Relaxed crystal structures

SrFeO2 (P4/mmm), relaxed in r2SCAN+U+rVV10:
{"group": "P4/mmm", "cell": {"a": 3.996, "c": 3.431}, "sites": [["Fe", "1a", 0, 0, 0], ["Sr", "1d", 0.5, 0.5, 0.5], ["O", "2f", 0.5, 0, 0]]}

SrCaFe2O4 (I4/mmm), relaxed in r2SCAN+U+rVV10:
{"group": "I4/mmm", "cell": {"a": 5.612, "c": 6.614}, "sites": [["Sr", "2a", 0, 0, 0], ["Ca", "2b", 0, 0, 0.5], ["Fe", "4d", 0, 0.5, 0.25], ["O", "8f", 0.25, 0.25, 0.25]]}

SrCaFe2O4 (I-42m), relaxed in r2SCAN+U+rVV10:
{"group": "I-42m", "cell": {"a": 5.582, "c": 6.757}, "sites": [["Sr", "2a", 0, 0, 0], ["Ca", "2b", 0, 0, 0.5], ["Fe", "4d", 0, 0.5, 0.25], ["O", "8i", 0.2317, 0.2317, 0.2825]]}

BaSrFe2O4 (I-42m), relaxed in r2SCAN+U+rVV10:
{"group": "I-42m", "cell": {"a": 5.692, "c": 7.282}, "sites": [["Ba", "2a", 0, 0, 0], ["Sr", "2b", 0, 0, 0.5], ["Fe", "4d", 0, 0.5, 0.25], ["O", "8i", 0.2431, 0.2431, 0.2627]]}

ZnFeO2 (Fdd2), relaxed in r2SCAN+U+rVV10:
{"group": "Fdd2", "cell": {"a": 6.68, "b": 6.747, "c": 8.494}, "sites": [["Zn", "8a", 0, 0, 0], ["Fe", "8a", 0, 0, 0.4915], ["O", "16b", 0.0021, 0.2564, 0.3744]]}

FeGa2O4 (I41/amd), relaxed in r2SCAN+U+rVV10:
{"group": "I4_1/amd", "origin": 2, "cell": {"a": 5.964, "c": 8.266}, "sites": [["Fe", "4a", 0, 0.75, 0.125], ["Ga", "8d", 0, 0, 0.5], ["O", "16h", 0, 0.4719, 0.2607]]}

Sr2MnFeO4 (I-42m), relaxed in r2SCAN+U+rVV10:
{"group": "I-42m", "cell": {"a": 5.723, "c": 6.791}, "sites": [["Fe", "2a", 0, 0, 0], ["Mn", "2b", 0, 0, 0.5], ["Sr", "4d", 0, 0.5, 0.25], ["O", "8i", 0.2455, 0.2455, 0.0216]]}

SrCaFe2O4 (P4/mmm), relaxed in r2SCAN+U+rVV10:
{"group": "P4/mmm", "cell": {"a": 3.962, "c": 6.611}, "sites": [["Sr", "1a", 0, 0, 0], ["Ca", "1b", 0, 0, 0.5], ["Fe", "2h", 0.5, 0.5, 0.265], ["O", "4i", 0, 0.5, 0.2633]]}

SrCaFe2O4 (P4/mmm), relaxed in r2SCAN+U+rVV10:
{"group": "P4/mmm", "cell": {"a": 5.611, "c": 3.295}, "sites": [["Sr", "1a", 0, 0, 0], ["Ca", "1c", 0.5, 0.5, 0], ["Fe", "2e", 0, 0.5, 0.5], ["O", "4k", 0.2551, 0.2551, 0.5]]}
